Relaxed crystal structures

Y4Fe3Al16 (P4/mmm), relaxed in r2SCAN:
{"group": "P4/mmm", "cell": {"a": 6.04, "c": 11.19}, "sites": [["Y", "4i", 0, 0.5, 0.1902], ["Fe", "1a", 0, 0, 0], ["Fe", "2e", 0, 0.5, 0.5], ["Al", "2g", 0, 0, 0.2153], ["Al", "2h", 0.5, 0.5, 0.1941], ["Al", "4j", 0.2788, 0.2788, 0], ["Al", "8r", 0.2492, 0.2492, 0.3841]]}
